Relaxed crystal structures

KCu2H3S2O10 (C2/m), relaxed in r2SCAN:
{"group": "C2/m", "cell": {"a": 8.956, "b": 6.248, "c": 7.71, "beta": 118.22}, "sites": [["K", "2a", 0, 0, 0], ["Cu", "4f", 0.25, 0.25, 0.5], ["H", "2c", 0, 0, 0.5], ["H", "4i", 0.202, 0, 0.7153], ["S", "4i", 0.4211, 0, 0.2115], ["O", "4i", 0.1531, 0, 0.5718], ["O", "4i", 0.3138, 0, 0.9993], ["O", "4i", 0.3179, 0, 0.315], ["O", "8j", 0.031, 0.3041, 0.2699]]}

KMn2Cu2AsSe2 (P4mm), relaxed in r2SCAN:
{"group": "P4mm", "cell": {"a": 4.103, "c": 9.821}, "sites": [["K", "1a", 0, 0, 0], ["Se", "1b", 0.5, 0.5, 0.2372], ["Mn", "2c", 0.5, 0, 0.3912], ["As", "1a", 0, 0, 0.5404], ["Cu", "2c", 0.5, 0, 0.6902], ["Se", "1b", 0.5, 0.5, 0.8305]]}

K2CuMn2(SH)S3 (Aem2), relaxed in r2SCAN:
{"group": "Aem2", "cell": {"a": 13.578, "b": 7.96, "c": 7.65}, "sites": [["K", "4a", 0, 0, 0], ["K", "4c", 0.4961, 0.25, 0.2209], ["Cu", "4c", 0.2822, 0.25, 0.9506], ["Mn", "8d", 0.2523, -0.0045, 0.2213], ["S", "4c", 0.1455, 0.25, 0.2518], ["S", "4c", 0.146, 0.25, 0.7519], ["S", "8d", 0.3555, -0.001, -0.0258], ["H", "4c", 0.1579, 0.25, 0.4298]]}

K2CuMn2(SeH)Se3 (Aem2), relaxed in r2SCAN:
{"group": "Aem2", "cell": {"a": 14.191, "b": 8.277, "c": 7.972}, "sites": [["K", "4a", 0, 0, 0], ["K", "4c", 0.4955, 0.25, 0.2222], ["Cu", "4c", 0.2819, 0.25, 0.9439], ["Mn", "8d", 0.2529, -0.006, 0.2233], ["Se", "4c", 0.1443, 0.25, 0.244], ["Se", "4c", 0.1423, 0.25, 0.7545], ["Se", "8d", 0.359, -0.0025, -0.0245], ["H", "4c", 0.1515, 0.25, 0.4319]]}

K2CuCo2(SH)S3 (Aem2), relaxed in r2SCAN:
{"group": "Aem2", "cell": {"a": 13.228, "b": 7.819, "c": 7.479}, "sites": [["K", "4a", 0, 0, 0], ["K", "4c", 0.4973, 0.25, 0.2287], ["Cu", "4c", 0.2868, 0.25, 0.9666], ["Co", "8d", 0.2496, -0.0069, 0.2305], ["S", "4c", 0.1524, 0.25, 0.2476], ["S", "4c", 0.1496, 0.25, 0.7494], ["S", "8d", 0.3492, -0.0111, -0.0188], ["H", "4c", 0.1604, 0.25, 0.431]]}

K2CuFe2(SH)S3 (Aem2), relaxed in r2SCAN:
{"group": "Aem2", "cell": {"a": 13.349, "b": 7.808, "c": 7.56}, "sites": [["K", "4a", 0, 0, 0], ["K", "4c", 0.4981, 0.25, 0.2254], ["Cu", "4c", 0.2773, 0.25, 0.9624], ["Fe", "8d", 0.2536, -0.0031, 0.2282], ["S", "4c", 0.1505, 0.25, 0.2564], ["S", "4c", 0.148, 0.25, 0.744], ["S", "8d", 0.3525, -0.0065, -0.0228], ["H", "4c", 0.1486, 0.25, 0.4392]]}

KCuFe2S4 (Cc), relaxed in r2SCAN:
{"group": "Cc", "cell": {"a": 7.481, "b": 7.481, "c": 14.106, "beta": 106.02}, "sites": [["K", "4a", 0.125, 0.3702, 0.25], ["Cu", "4a", -0.005, 0.1293, 0.0001], ["Fe", "4a", 0.2473, 0.3771, 0.0001], ["Fe", "4a", 0.2442, 0.8801, 0], ["S", "4a", 0.2975, 0.1289, 0.0957], ["S", "4a", 0.7908, 0.1291, 0.0945], ["S", "4a", 0.9463, 0.3827, 0.9056], ["S", "4a", 0.9456, 0.8765, 0.9045]]}

KCuFe2Se4·H2O (P41), relaxed in r2SCAN:
{"group": "P4_1", "cell": {"a": 5.474, "c": 30.949}, "sites": [["K", "4a", 0.1287, 0.3343, 0.125], ["Cu", "4a", 0.4636, -0.0006, -0.001], ["Fe", "4a", -0.037, -0.0002, 0.0013], ["Fe", "4a", 0.4644, 0.5002, 0.0013], ["Se", "4a", 0.7099, 0.2472, 0.0467], ["Se", "4a", 0.2158, 0.7531, 0.0467], ["Se", "4a", 0.2033, 0.2606, 0.956], ["Se", "4a", 0.7246, 0.7393, 0.9558], ["O", "4a", 0.7693, 0.6944, 0.1261], ["H", "4a", 0.6986, 0.7649, 0.1518], ["H", "4a", 0.6884, 0.7747, 0.1023]]}

KCuMoO4(OH) (Pnma), relaxed in r2SCAN:
{"group": "Pnma", "cell": {"a": 7.979, "b": 6.339, "c": 9.532}, "sites": [["K", "4c", 0.6294, 0.75, 0.1667], ["Cu", "4a", 0, 0, 0], ["Mo", "4c", 0.3942, 0.25, 0.204], ["O", "4c", 0.2131, 0.25, 0.0988], ["O", "4c", 0.5637, 0.25, 0.0867], ["O", "8d", 0.4011, 0.0146, 0.3079], ["O", "4c", 0.8792, 0.25, 0.9469], ["H", "4c", 0.772, 0.25, 0.9959]]}

K2CuMn2(SH)S3 (Cm), relaxed in r2SCAN:
{"group": "Cm", "cell": {"a": 13.27, "b": 5.866, "c": 5.429, "beta": 90.7}, "sites": [["K", "2a", 0, 0, 0], ["K", "2a", 0.4924, 0, 0.5273], ["Cu", "2a", 0.7396, 0, 0.7595], ["Mn", "4b", 0.2374, 0.2528, 0.273], ["H", "2a", 0.2669, 0, 0.8147], ["S", "2a", 0.1433, 0, 0.5108], ["S", "2a", 0.3364, 0, 0.0062], ["S", "2a", 0.6271, 0, 0.0411], ["S", "2a", 0.8549, 0, 0.4846]]}

K2CuMn2(SH)S3 (Pmc21), relaxed in r2SCAN:
{"group": "Pmc2_1", "cell": {"a": 5.856, "b": 5.457, "c": 13.334}, "sites": [["K", "2a", 0, 0.2603, 0.5031], ["K", "2b", 0.5, 0.7295, 0.493], ["Cu", "2b", 0.5, 0.4949, 0.2407], ["Mn", "4c", 0.2521, 0.012, 0.2374], ["H", "2a", 0, 0.5557, 0.2703], ["S", "2a", 0, 0.2424, 0.1386], ["S", "2a", 0, 0.7445, 0.3381], ["S", "2b", 0.5, 0.7799, 0.1304], ["S", "2b", 0.5, 0.2179, 0.3546]]}

K2CuMn2(SH)S3 (C2/m), relaxed in r2SCAN:
{"group": "C2/m", "cell": {"a": 13.182, "b": 5.893, "c": 5.338, "beta": 91.78}, "sites": [["K", "4i", 0.2445, 0, 0.7602], ["Cu", "2b", 0, 0.5, 0], ["Mn", "4h", 0, 0.2521, 0.5], ["H", "2a", 0, 0, 0], ["S", "4i", 0.0872, 0, 0.2298], ["S", "4i", 0.6162, 0, 0.7232]]}
